Relaxed point defects in PtBa3O4 (P-1)

Each is one defect in a periodic cell, named by the atoms that it adds and removes. Nearby atoms may have rearranged, and its site needn't be the most stable one. Unless it was free, the lattice is the bulk crystal's, which may come from another functional.

One interstitial Pt atom (Ba48O64Pt17, charge +1, atomic moments summing to 1 μB), relaxed in r2SCAN:
129
Lattice="8.0246 -7.885 -0.014 -8.0281 -7.8885 -0.014 0 -0.165 -18.8418" pbc="T T T"
O 0.977 -14.905 -17.62
O -3.012 -11.043 -17.623
O 1.028 -11.013 -17.612
O -3.011 -6.99 -17.617
O 1.028 -7.016 -17.605
O 5.017 -6.991 -17.584
O -3.01 -3.145 -17.579
O 0.976 -3.126 -17.599
Ba -0.997 -12.947 -17.501
Ba -5.013 -9.023 -17.518
Ba -1.009 -9.018 -17.524
Ba -5.022 -5.089 -17.489
Ba -0.998 -5.085 -17.489
Ba 3.001 -5.062 -17.488
Ba 2.986 -9.015 -17.401
Ba -0.979 -1.127 -17.387
Pt 1.026 -14.786 -15.562
Pt -3.011 -11.087 -15.556
Pt 0.98 -11.107 -15.554
O -5.01 -10.811 -15.58
O -1.013 -10.804 -15.586
O -5.007 -7.213 -15.59
O -1.012 -7.209 -15.602
Pt 5.016 -6.956 -15.561
Pt -3.01 -3.158 -15.555
Pt -3.01 -6.924 -15.549
Pt 0.979 -6.898 -15.547
Pt 1.024 -3.219 -15.54
O 2.989 -10.836 -15.381
O 2.99 -7.169 -15.384
O 7.042 -7.167 -15.383
O -0.986 -2.953 -15.363
Pt 5.014 -8.997 -13.82
Ba -1.015 -12.953 -13.569
Ba 3.017 -12.918 -13.568
Ba -4.882 -8.995 -13.6
Ba -1.14 -8.993 -13.603
Ba 3.019 -5.065 -13.556
Ba -1.014 -5.032 -13.552
O 1.12 -14.724 -13.477
O 0.883 -11.148 -13.467
O -3.011 -11.009 -13.474
O -3.007 -6.982 -13.468
O 5.016 -6.983 -13.493
O 0.883 -6.836 -13.462
O 1.121 -3.259 -13.454
O -3.012 -3.123 -13.486
Ba 2.291 -8.991 -13.41
Ba -0.287 -1.103 -13.398
O -5.036 -8.964 -10.858
O -0.986 -8.966 -10.862
O -1.056 -12.954 -10.811
Ba -3.013 -10.978 -10.792
Ba 5.016 -10.853 -10.813
Ba 5.015 -7.079 -10.8
Ba -3.008 -6.96 -10.786
O 3.057 -5.065 -10.797
O -4.966 -4.976 -10.8
O -1.051 -4.972 -10.798
Ba 0.943 -10.991 -10.734
O 2.846 -8.96 -10.74
Ba -6.969 -6.945 -10.732
Ba 0.948 -6.945 -10.731
Ba 1.063 -3.1 -10.719
O -0.842 -1.072 -10.725
O 1.027 -14.819 -8.084
Ba -1.025 -12.922 -8.06
O -3.01 -10.901 -8.093
O 0.977 -10.926 -8.077
O 5.014 -10.873 -8.098
Ba -5.009 -8.953 -8.074
Ba -1.015 -8.951 -8.073
Ba 2.989 -8.95 -8.06
O -3.01 -6.966 -8.088
O 5.016 -6.99 -8.089
O 0.98 -6.933 -8.069
O 1.029 -3.039 -8.061
Ba -4.994 -4.985 -8.05
Ba -1.027 -4.983 -8.05
Ba 3.033 -5.034 -8.047
Ba -0.982 -1.067 -8.043
O -0.998 -8.873 -5.45
O -1.005 -12.823 -5.433
O 3.004 -12.805 -5.435
O -5.021 -8.874 -5.449
O 2.999 -8.871 -5.412
O 7.032 -8.869 -5.412
O -0.998 -4.92 -5.422
O 3.01 -4.936 -5.42
Ba -3.012 -10.924 -5.325
Ba 0.994 -10.919 -5.316
Ba -7.017 -6.969 -5.304
Ba -3.01 -6.977 -5.321
Ba 0.997 -6.969 -5.306
Ba 5.015 -6.99 -5.305
Ba -3.01 -3.019 -5.3
Ba 1.012 -3.031 -5.301
O 1.002 -13.023 -3.37
Pt -1.007 -12.761 -3.365
Pt 3.009 -12.753 -3.367
O -3.01 -9.077 -3.419
O 1.002 -9.088 -3.368
O 5.016 -9.066 -3.392
Pt -5.016 -8.813 -3.376
Pt -1.004 -8.812 -3.377
O 5.017 -5.151 -3.389
O -3.009 -5.125 -3.419
O 1.004 -5.139 -3.354
Pt -1.003 -4.868 -3.354
Pt 3.012 -4.874 -3.352
O 1.006 -1.2 -3.355
Pt 3.006 -8.814 -3.344
Pt 7.026 -8.812 -3.343
Ba -3.012 -10.888 -1.453
Ba 1.011 -10.891 -1.435
Ba -7.031 -6.953 -1.425
Ba 1.011 -6.951 -1.426
Ba -3.009 -6.927 -1.447
Ba 5.015 -6.945 -1.42
Ba -3.008 -2.985 -1.418
Ba 0.995 -3.004 -1.422
O -1.01 -12.785 -1.29
O 3.019 -12.786 -1.292
O -5.008 -8.841 -1.31
O -1.012 -8.841 -1.312
O 3.014 -8.845 -1.259
O 7.018 -8.843 -1.259
O -1.013 -4.902 -1.279
O 3.015 -4.898 -1.277

O in place of one Ba atom (Ba47O65Pt16, charge -2), loosely relaxed in r2SCAN:
128
Lattice="8.0246 -7.885 -0.014 -8.0281 -7.8885 -0.014 0 -0.165 -18.8418" pbc="T T T"
O -3.037 -7.031 -17.693
O 1.016 -14.914 -17.632
O -3.046 -11.004 -17.602
O 1.045 -10.968 -17.63
O 4.985 -10.948 -17.603
O 1.056 -7.021 -17.622
O 4.981 -7.021 -17.614
O 1.03 -3.11 -17.617
Ba -1.001 -13.034 -17.49
Ba -0.996 -9.113 -17.495
Ba -5.02 -5.097 -17.458
Ba -0.999 -5.138 -17.475
Ba -0.998 -1.213 -17.462
Ba -5.022 -9.023 -17.436
Ba 3.004 -9.014 -17.418
Ba 3.006 -5.058 -17.411
O -1.001 -7.262 -15.67
Pt 1.002 -14.855 -15.55
O -0.99 -11.169 -15.64
O 7.025 -7.266 -15.596
Pt -3.006 -6.98 -15.606
O -1.013 -3.308 -15.567
O 3.012 -11.234 -15.456
Pt -3.004 -10.964 -15.528
Pt 1.02 -10.92 -15.534
Pt 5.004 -10.91 -15.523
O -5.016 -7.21 -15.456
Pt 0.998 -6.974 -15.542
Pt 5.023 -6.973 -15.529
Pt 1.001 -3.07 -15.525
O -5.015 -10.803 -15.344
O 3.011 -7.077 -15.324
Ba -0.993 -12.952 -13.565
Ba -1.036 -8.981 -13.551
O -2.962 -7.001 -13.583
O 0.99 -14.869 -13.483
O -2.966 -10.957 -13.462
O 0.983 -10.924 -13.487
O 5.023 -10.927 -13.462
Ba 2.998 -9.023 -13.522
Ba -4.946 -8.945 -13.454
O 0.947 -6.99 -13.477
O 5.062 -6.986 -13.472
Ba -4.951 -5.15 -13.478
Ba -1.053 -5.113 -13.518
Ba 3.004 -5.018 -13.523
O 0.972 -3.064 -13.476
Ba -0.994 -1.146 -13.539
O -0.848 -9.121 -10.856
O -1.039 -12.912 -10.835
O 2.824 -12.747 -10.84
Ba 0.992 -10.929 -10.83
Ba -2.998 -10.768 -10.824
O -5.208 -9.123 -10.799
O 3.028 -8.932 -10.832
O 6.992 -8.938 -10.827
Ba -6.905 -6.991 -10.818
Ba 0.827 -7.002 -10.836
Ba 5.015 -6.988 -10.825
O 3.036 -5.038 -10.824
O -0.849 -4.859 -10.846
Ba -3.005 -3.237 -10.821
Ba 0.994 -3.057 -10.807
O -2.997 -6.974 -9.012
Ba -0.995 -12.865 -8.159
Ba -4.935 -8.864 -8.198
Ba -1.074 -8.866 -8.198
Ba 2.991 -8.946 -8.16
Ba -4.947 -5.071 -8.185
Ba -1.079 -5.057 -8.178
Ba 2.994 -4.972 -8.155
O -3.005 -10.91 -8.095
O 1.002 -10.926 -8.066
O -7.015 -6.985 -8.091
O 0.982 -6.977 -8.092
O 5.009 -6.98 -8.062
O -3.024 -3.054 -8.077
Ba -1.007 -1.066 -8.138
O 0.981 -3.055 -8.049
O -3.004 -6.974 -7.533
O -1.02 -12.901 -5.467
O -1.024 -8.961 -5.453
O 3.02 -8.953 -5.452
Ba 1.014 -14.777 -5.387
Ba -3.014 -10.853 -5.359
Ba 5.013 -10.875 -5.355
Ba 1.003 -10.838 -5.393
O -5.001 -8.962 -5.448
Ba 0.985 -6.891 -5.372
Ba 5.015 -6.916 -5.352
O -4.996 -5.008 -5.435
O -1.028 -5.007 -5.434
O 3.019 -5.017 -5.444
Ba 0.999 -2.954 -5.378
O -1.019 -1.067 -5.447
Ba -3.012 -6.933 -5.096
Pt -1.009 -12.928 -3.396
O -3.015 -12.645 -3.365
O 0.995 -12.646 -3.443
Pt -5.033 -9 -3.378
Pt -0.992 -9 -3.381
Pt 3.009 -8.979 -3.383
O -7.03 -8.697 -3.433
O 1.004 -8.691 -3.427
Pt -5.025 -5.015 -3.363
Pt -1.001 -5.014 -3.361
Pt 3.01 -5.042 -3.373
O 1.005 -4.761 -3.427
Pt -1.007 -1.096 -3.377
O 5.014 -8.703 -3.348
O -3.012 -4.746 -3.275
O -3.013 -8.845 -3.196
Ba 1.002 -14.782 -1.46
Ba -3.024 -10.85 -1.408
Ba 1.015 -10.834 -1.449
Ba 5.008 -10.803 -1.413
Ba -3.018 -6.889 -1.407
Ba 1.013 -6.891 -1.436
Ba 5.007 -6.879 -1.421
Ba 1.007 -2.952 -1.436
O -0.997 -12.874 -1.316
O -5.06 -8.932 -1.298
O -0.967 -8.938 -1.306
O 2.998 -8.917 -1.289
O -5.044 -4.972 -1.287
O -0.982 -4.975 -1.287
O 3.001 -4.981 -1.28
O -0.993 -1.037 -1.294

Ba in place of one O atom (Ba49O63Pt16, charge +4), relaxed in r2SCAN:
128
Lattice="8.0246 -7.885 -0.014 -8.0281 -7.8885 -0.014 0 -0.165 -18.8418" pbc="T T T"
O -3.012 -11.05 -17.555
O -7.04 -7.107 -17.602
O -2.994 -7.104 -17.603
O 1.009 -7.107 -17.605
O 5.011 -7.107 -17.607
Ba -1.018 -12.95 -17.484
Ba 3.009 -12.924 -17.531
O 0.982 -11.042 -17.514
Ba -5.014 -9.023 -17.478
Ba -1.004 -9.018 -17.488
Ba 3.01 -9.005 -17.477
Ba 7.02 -9.013 -17.487
Ba -0.991 -5.062 -17.47
Ba 3.014 -5.071 -17.459
O -2.989 -3.155 -17.501
O 1.006 -3.164 -17.533
O 3.009 -10.84 -15.564
Pt -7.017 -7.113 -15.554
Pt -3.016 -7.11 -15.555
O -5.017 -6.866 -15.633
O -1.005 -14.771 -15.537
Pt -3.006 -11.071 -15.494
Pt 1.002 -11.092 -15.466
O -5.017 -10.817 -15.478
O -0.999 -10.803 -15.478
Pt 1.009 -7.147 -15.546
Pt 5.01 -7.147 -15.546
O -1.003 -6.881 -15.525
O 3.01 -6.888 -15.477
Pt -3.008 -3.206 -15.452
Pt 1.001 -3.184 -15.477
O -1.007 -2.919 -15.47
Ba -5.016 -5.075 -13.776
Ba -1.075 -8.89 -13.693
Ba 7.094 -8.892 -13.693
Ba -1.059 -12.96 -13.647
Ba -5.016 -8.956 -13.614
Ba 3.009 -8.995 -13.608
Ba -0.948 -5.071 -13.631
Ba 3.01 -5.05 -13.613
O 1.004 -7.109 -13.46
O 5.015 -7.11 -13.46
O -6.982 -7.026 -13.457
O -3.05 -7.023 -13.458
O -3.002 -11.004 -13.401
O 0.997 -3.117 -13.384
O 1.036 -11.088 -13.334
O -3.041 -3.202 -13.32
Ba 0.022 -10.779 -10.999
Ba -2.039 -2.891 -10.98
Ba 0.955 -14.887 -10.831
O -1.146 -12.989 -10.821
Ba -3.268 -10.962 -10.8
O 3.01 -9.003 -10.813
O -5.017 -8.887 -10.785
O -1.264 -8.712 -10.791
Ba -2.963 -6.998 -10.815
Ba 1.031 -6.992 -10.822
Ba 4.987 -6.991 -10.821
O -0.863 -5.098 -10.804
O 3.009 -5.045 -10.769
Ba 1.255 -3.075 -10.786
O -0.739 -0.832 -10.776
Ba 3.003 -11.325 -10.468
O 1.241 -11.179 -8.678
O -3.259 -3.297 -8.661
Ba -1.039 -12.93 -8.063
O -2.952 -10.938 -8.139
O -7.02 -7.033 -8.055
O -3.012 -7.03 -8.053
O 1.01 -7.031 -8.057
O 5.005 -7.031 -8.062
O 0.946 -3.05 -8.119
Ba -5.018 -9.004 -8.009
Ba -1.099 -8.864 -7.997
Ba 3.009 -8.853 -8.001
Ba 3.003 -5.055 -7.989
Ba -0.965 -5.042 -8.047
Ba -0.899 -0.977 -7.983
Ba -5.017 -5.294 -7.725
O -0.979 -12.902 -5.438
O -5.022 -8.878 -5.416
O -1.001 -8.918 -5.425
O 3.008 -8.934 -5.433
O -5.018 -5.013 -5.352
O -1.014 -5.014 -5.425
O 2.997 -5.035 -5.411
O -0.999 -1.032 -5.411
Ba -3.017 -10.917 -5.292
Ba 0.985 -10.903 -5.285
Ba -2.992 -3.011 -5.285
Ba -7.055 -6.99 -5.163
Ba -2.977 -6.987 -5.168
Ba 0.999 -6.964 -5.222
Ba 5.02 -6.957 -5.234
Ba 1.01 -3.034 -5.25
O -3.008 -12.735 -3.412
O 1.008 -12.646 -3.372
O -3.009 -9.102 -3.373
O 1.004 -9.132 -3.404
O 5.015 -9.127 -3.418
O -3.013 -4.751 -3.376
Pt -0.995 -12.926 -3.346
Pt -1 -8.867 -3.337
Pt 3.011 -8.876 -3.345
Pt 7.018 -8.865 -3.338
Pt -5.016 -8.847 -3.333
Pt 3.009 -5.058 -3.333
Pt -5.013 -5.032 -3.294
Pt -1.013 -5.04 -3.334
O 0.999 -4.826 -3.301
O 1.004 -1.213 -3.319
Ba -3.019 -10.9 -1.404
Ba 0.993 -10.866 -1.374
Ba -7.028 -6.94 -1.388
Ba -3.004 -6.942 -1.392
Ba 1.007 -6.931 -1.406
Ba 5.013 -6.936 -1.413
Ba -3 -2.984 -1.366
Ba 1.014 -2.999 -1.363
O -1.006 -12.881 -1.288
O -5.011 -8.881 -1.275
O -1.001 -8.887 -1.284
O 3.011 -8.891 -1.288
O 7.013 -8.881 -1.284
O -5.012 -4.989 -1.255
O -1.015 -4.995 -1.276
O 3.021 -5.003 -1.271

Ba in place of one O atom (Ba49O63Pt16, charge -2), loosely relaxed in r2SCAN:
128
Lattice="8.0246 -7.885 -0.014 -8.0281 -7.8885 -0.014 0 -0.165 -18.8418" pbc="T T T"
O -3.053 -10.993 -17.609
O 1.033 -10.987 -17.628
O 4.984 -10.992 -17.648
O -7.026 -7.058 -17.607
O -3.009 -7.058 -17.627
O 1.058 -7.023 -17.581
O 4.963 -7.033 -17.599
O 1.05 -3.101 -17.574
Ba -1.022 -13.071 -17.489
Ba 3.017 -12.896 -17.511
Ba -1.019 -9.13 -17.496
Ba -1.012 -5.179 -17.471
Ba -1.013 -1.242 -17.482
Ba -5.007 -8.975 -17.432
Ba 3.018 -8.928 -17.45
Ba 3.023 -5.012 -17.401
O -1.003 -11.241 -15.655
O -0.991 -7.292 -15.673
O 7.009 -7.291 -15.671
O -5.017 -6.903 -15.656
Pt 1 -10.948 -15.558
Pt 5.015 -10.947 -15.565
O -1.005 -3.348 -15.638
Pt 0.981 -14.938 -15.545
Pt -3.011 -10.963 -15.525
O 3.008 -10.628 -15.462
Pt -2.99 -7.048 -15.539
Pt 1.009 -7.013 -15.503
Pt 5.008 -7.015 -15.51
Pt 1.005 -3.076 -15.502
O -5.017 -10.724 -15.327
O 3.009 -6.753 -15.317
Ba 3.005 -12.845 -13.897
Ba -0.966 -12.978 -13.574
Ba -0.998 -9.042 -13.64
Ba -1.04 -5.09 -13.56
Ba -1.008 -1.156 -13.624
O -2.955 -10.95 -13.454
O 0.979 -10.928 -13.491
O 5.036 -10.931 -13.5
Ba -5.017 -8.869 -13.506
Ba 3.009 -8.889 -13.51
O -7.054 -7.051 -13.468
O -2.982 -7.046 -13.478
Ba 3.01 -4.916 -13.51
O 0.948 -7.002 -13.435
O 5.07 -7.001 -13.443
O 0.948 -3.063 -13.43
Ba 0.819 -15.046 -10.796
O -1.095 -12.907 -10.822
Ba -3.032 -10.965 -10.795
Ba 0.84 -10.768 -10.8
Ba 5.187 -10.757 -10.794
O -5.018 -9.085 -10.801
O -0.996 -8.969 -10.81
O 7.021 -8.96 -10.814
O 3.005 -8.845 -10.79
Ba -2.823 -7.162 -10.781
Ba 1.03 -6.954 -10.791
Ba 4.99 -6.954 -10.786
Ba -5.016 -5.028 -10.83
O -0.91 -5.017 -10.809
O 3.006 -5.015 -10.77
Ba 1.021 -3.07 -10.781
Ba -0.94 -12.901 -8.105
O -3.004 -10.918 -8.085
Ba 2.996 -9.024 -8.109
Ba -5.029 -8.894 -8.11
O 0.997 -6.978 -8.053
O 5.021 -6.978 -8.076
Ba -1.046 -5.011 -8.096
Ba 2.996 -5.014 -8.059
O 0.952 -14.898 -7.977
O 0.954 -10.896 -7.972
Ba -0.986 -8.956 -8.018
O -2.959 -7.013 -8.011
O -2.958 -3 -7.999
O 1.003 -3.033 -8.045
Ba -0.986 -1.072 -8.013
Ba -5.036 -5.022 -7.815
O -0.949 -12.876 -5.433
O 2.952 -12.868 -5.359
Ba -3.009 -11.025 -5.375
O -5.06 -8.925 -5.428
O -0.959 -8.925 -5.416
O 2.958 -8.93 -5.428
Ba 5.01 -7.065 -5.367
O -0.959 -4.981 -5.421
O 2.965 -4.986 -5.415
O -0.955 -1.047 -5.403
Ba 0.986 -14.814 -5.255
Ba -3.003 -7.084 -5.323
Ba 1.003 -6.899 -5.291
Ba -2.998 -3.107 -5.312
Ba 1.014 -2.967 -5.278
Ba 0.99 -10.838 -5.25
O -3.008 -9.21 -3.525
O 5.013 -9.124 -3.527
O -3.009 -5.219 -3.513
O 5.018 -5.229 -3.538
Pt -1.01 -12.854 -3.361
Pt -5.004 -8.906 -3.359
Pt -1.011 -8.902 -3.354
Pt 3.003 -8.895 -3.358
Pt -5.012 -4.965 -3.308
Pt -1.005 -4.959 -3.349
Pt 3.018 -4.962 -3.347
Pt -1.005 -1.016 -3.34
O 1.001 -12.624 -3.173
O -7.02 -8.729 -3.165
O 0.997 -8.637 -3.201
O 1.007 -4.72 -3.195
Ba 1.007 -14.715 -1.395
Ba -3.02 -10.918 -1.445
Ba 1.008 -10.742 -1.395
Ba -3.012 -6.973 -1.442
Ba 5.006 -6.963 -1.447
Ba 1.014 -6.797 -1.376
Ba -3.012 -3.015 -1.444
Ba 1.022 -2.876 -1.365
O -1.063 -12.839 -1.292
O -4.957 -8.884 -1.279
O -1.054 -8.887 -1.286
O 3.051 -8.874 -1.281
O 6.97 -8.883 -1.287
O -1.049 -4.938 -1.278
O 3.06 -4.938 -1.263
O -4.963 -4.945 -1.244

Ba in place of one O atom (Ba49O63Pt16, charge +3, atomic moments summing to 0.3 μB), relaxed in r2SCAN:
128
Lattice="8.0246 -7.885 -0.014 -8.0281 -7.8885 -0.014 0 -0.165 -18.8418" pbc="T T T"
O -3.045 -11.056 -17.587
O 1.02 -11.05 -17.612
O -7 -7.11 -17.619
O -3.032 -7.112 -17.618
O 1.034 -7.114 -17.597
O 4.986 -7.111 -17.616
O -3.024 -3.164 -17.604
O 1.038 -3.173 -17.566
Ba 3.012 -12.956 -17.512
Ba -1.011 -12.946 -17.528
Ba -5.018 -9.03 -17.468
Ba -1.003 -9.01 -17.52
Ba 3.014 -9.039 -17.46
Ba 7.018 -9.008 -17.521
Ba -1.005 -5.059 -17.505
Ba 3.016 -5.096 -17.451
O -1.005 -14.8 -15.652
Pt 0.999 -11.092 -15.557
O -1.007 -10.835 -15.609
Pt 5.008 -7.155 -15.551
Pt -7.011 -7.118 -15.56
Pt -3.022 -7.12 -15.558
O -1.004 -6.916 -15.632
O -1 -2.949 -15.596
Pt -3.017 -11.085 -15.531
Pt 1.013 -7.157 -15.543
O -5.016 -6.834 -15.474
Pt -3.006 -3.204 -15.545
Pt 1.009 -3.199 -15.514
O -5.018 -10.811 -15.427
O 3.008 -10.839 -15.432
O 3.01 -6.903 -15.418
Ba -1.058 -12.997 -13.71
Ba 3.01 -12.895 -13.661
Ba -1.062 -8.953 -13.73
Ba -0.95 -5.11 -13.692
Ba -0.941 -1.065 -13.719
Ba 3.01 -8.992 -13.555
Ba -5.017 -8.942 -13.598
Ba 3.01 -5.044 -13.594
O 0.943 -11.053 -13.483
O -7.026 -7.05 -13.47
O -3.007 -7.052 -13.468
O 0.981 -7.12 -13.458
O 5.04 -7.119 -13.467
O -2.951 -3.164 -13.471
O -2.981 -11.03 -13.443
O 0.974 -3.141 -13.426
Ba 0.264 -10.907 -11.084
Ba -2.264 -3.016 -11.07
O -1.093 -12.998 -10.845
Ba -3.178 -10.978 -10.836
O -5.016 -8.965 -10.795
O -1.158 -8.901 -10.841
O 3.012 -8.889 -10.786
Ba -7.108 -7.085 -10.835
Ba -2.925 -7.086 -10.833
Ba 1.017 -7.002 -10.83
Ba 5.007 -7 -10.828
O -0.914 -5.113 -10.832
O 3.013 -5.048 -10.781
Ba 1.176 -3.089 -10.821
O -0.846 -1.007 -10.83
Ba 3.013 -10.993 -9.628
O 1.001 -10.955 -8.228
O -2.988 -3.065 -8.242
Ba -1.016 -12.915 -8.051
O -3.012 -10.941 -8.12
O 1.008 -3.058 -8.111
Ba -5.017 -9.081 -8.041
Ba -1.013 -8.953 -8.025
O -7.059 -7.066 -8.049
O -2.977 -7.067 -8.048
O 0.963 -6.933 -8.049
O 5.055 -6.934 -8.033
Ba -0.986 -5.034 -8.048
Ba 3.016 -4.923 -8.023
Ba -0.983 -1.063 -8.009
Ba 3.001 -8.442 -7.811
Ba -5.027 -5.587 -7.703
O -0.975 -12.887 -5.433
Ba 4.994 -10.899 -5.367
O -0.977 -8.964 -5.424
O -5.028 -8.874 -5.428
O 2.977 -8.908 -5.383
O -5.037 -5.075 -5.359
O -1.02 -4.997 -5.421
O 3.01 -5.035 -5.419
O -0.993 -1.054 -5.409
Ba -3.002 -10.91 -5.285
Ba 1.016 -10.858 -5.31
Ba 0.994 -3.026 -5.275
Ba -7.092 -7.013 -5.163
Ba -2.942 -7.02 -5.178
Ba 0.956 -6.876 -5.208
Ba 5.063 -6.906 -5.213
O 5.014 -8.984 -3.548
O -3.006 -12.707 -3.354
O 1.007 -12.637 -3.38
O -3.015 -9.061 -3.381
O -3.021 -4.81 -3.446
Pt -0.988 -12.924 -3.349
Pt -0.99 -8.956 -3.339
Pt 3.011 -8.953 -3.319
Pt -5.029 -8.865 -3.343
Pt 7.015 -8.903 -3.336
O 1.008 -8.711 -3.333
Pt -5.023 -5.06 -3.307
Pt 3.01 -5.053 -3.339
Pt -1.02 -5.034 -3.337
O 0.998 -4.802 -3.313
O 1 -1.251 -3.34
Ba -3.026 -10.884 -1.4
Ba 1.013 -10.834 -1.41
Ba -3.014 -6.951 -1.412
Ba -7.021 -6.936 -1.401
Ba 1.009 -6.896 -1.382
Ba 5.005 -6.937 -1.418
Ba -3.017 -2.987 -1.429
Ba 1.014 -3.001 -1.365
O -0.997 -12.89 -1.296
O -5.023 -8.89 -1.28
O -1.009 -8.924 -1.29
O 3.034 -8.927 -1.262
O 7.003 -8.896 -1.287
O -5.01 -5.003 -1.26
O -1.031 -5 -1.283
O 3.02 -5.001 -1.275

Ba in place of one O atom (Ba49O63Pt16, charge -1, atomic moments summing to 0.6 μB), loosely relaxed in r2SCAN:
128
Lattice="8.0246 -7.885 -0.014 -8.0281 -7.8885 -0.014 0 -0.165 -18.8418" pbc="T T T"
O 0.989 -14.931 -17.613
O -3.042 -10.983 -17.614
O 1.028 -10.976 -17.624
O 4.989 -10.984 -17.647
O -3 -7.045 -17.623
O 1.047 -7.012 -17.58
O 4.974 -7.021 -17.599
O 1.035 -3.09 -17.576
Ba -1.021 -13.063 -17.48
Ba 3.017 -12.889 -17.529
Ba -1.021 -9.122 -17.49
Ba -1.013 -5.172 -17.461
Ba -1.016 -1.235 -17.476
Ba -5.006 -8.985 -17.441
Ba 3.019 -8.911 -17.45
Ba 3.023 -5.007 -17.394
O -5.017 -6.942 -15.717
O -1 -11.257 -15.613
Pt 1.002 -10.94 -15.557
Pt 5.013 -10.942 -15.567
O -0.996 -7.301 -15.644
O 7.015 -7.3 -15.639
O -1.009 -3.365 -15.595
Pt 0.984 -14.92 -15.541
Pt -3.003 -10.949 -15.532
O 3.007 -10.62 -15.479
Pt -2.993 -7.031 -15.537
Pt 1.003 -7.001 -15.503
Pt 5.015 -7.001 -15.51
Pt 0.996 -3.059 -15.507
O -5.017 -10.765 -15.337
O 3.009 -6.776 -15.32
Ba 3.007 -12.856 -13.93
Ba -0.969 -12.985 -13.567
Ba -0.998 -9.05 -13.636
Ba -1.039 -5.096 -13.552
Ba -1.005 -1.164 -13.62
O -2.958 -10.945 -13.459
O 0.993 -10.931 -13.486
O 5.022 -10.931 -13.497
Ba -5.017 -8.894 -13.521
Ba 3.008 -8.887 -13.512
O -7.037 -7.043 -13.461
O -2.996 -7.039 -13.473
Ba 3.01 -4.927 -13.521
O 0.947 -6.999 -13.435
O 5.071 -6.999 -13.443
O 0.952 -3.057 -13.433
Ba 2.994 -12.908 -10.865
Ba 0.806 -15.054 -10.815
O -1.092 -12.908 -10.813
Ba -3.037 -10.976 -10.797
Ba 0.826 -10.769 -10.817
O -5.017 -9.082 -10.806
O -0.99 -8.978 -10.801
O 7.023 -8.957 -10.801
O 3.008 -8.855 -10.784
Ba -2.796 -7.181 -10.8
Ba 1.036 -6.956 -10.793
Ba 4.985 -6.949 -10.787
O -0.903 -5.02 -10.798
O 3.004 -5.019 -10.771
Ba 1.032 -3.08 -10.787
Ba -2.816 -2.867 -10.796
Ba -0.95 -12.901 -8.113
O -3.002 -10.917 -8.075
Ba 2.997 -9.002 -8.11
Ba -5.028 -8.915 -8.118
O 5.025 -6.979 -8.068
Ba -1.033 -5.012 -8.101
Ba 2.995 -5.013 -8.068
O 0.977 -10.9 -7.988
Ba -0.984 -8.959 -8.017
O -7.051 -7.008 -7.977
O -2.981 -7.01 -8.033
O 0.995 -6.979 -8.043
O -2.98 -3.006 -8.021
O 1.001 -3.035 -8.034
Ba -0.985 -1.072 -8.006
Ba 2.98 -12.902 -7.816
O -0.944 -12.874 -5.433
O 2.945 -12.868 -5.371
Ba -3.01 -11.014 -5.375
O -5.063 -8.917 -5.433
O -0.957 -8.926 -5.416
O 2.955 -8.935 -5.426
Ba 5.006 -7.051 -5.367
O -0.955 -4.983 -5.421
O 2.96 -4.986 -5.413
O -0.952 -1.042 -5.402
Ba -2.994 -7.077 -5.33
Ba 1.004 -6.907 -5.284
Ba -2.991 -3.092 -5.319
Ba 1.012 -2.973 -5.271
Ba 0.981 -14.828 -5.246
Ba 0.985 -10.845 -5.242
O -3.009 -9.186 -3.529
O 5.013 -9.092 -3.546
O -3.01 -5.183 -3.537
O 5.018 -5.196 -3.547
Pt -1.009 -12.848 -3.361
Pt -5.004 -8.891 -3.362
Pt -1.011 -8.899 -3.352
Pt 3.005 -8.899 -3.355
Pt 7.019 -8.891 -3.352
Pt -5.012 -4.963 -3.312
Pt -1.005 -4.963 -3.35
Pt 3.015 -4.963 -3.344
O 0.998 -8.668 -3.187
O 1.005 -4.747 -3.183
O 1.001 -12.667 -3.147
O -7.02 -8.787 -3.14
Ba 1.002 -14.736 -1.377
Ba -3.021 -10.91 -1.44
Ba 1.004 -10.752 -1.381
Ba -3.011 -6.963 -1.433
Ba 5.007 -6.95 -1.44
Ba 1.012 -6.81 -1.369
Ba -3.01 -3 -1.44
Ba 1.018 -2.896 -1.353
O -1.064 -12.834 -1.294
O -4.956 -8.878 -1.288
O -1.058 -8.883 -1.287
O 3.056 -8.875 -1.283
O 6.965 -8.879 -1.289
O -4.96 -4.944 -1.257
O -1.054 -4.939 -1.281
O 3.059 -4.939 -1.265
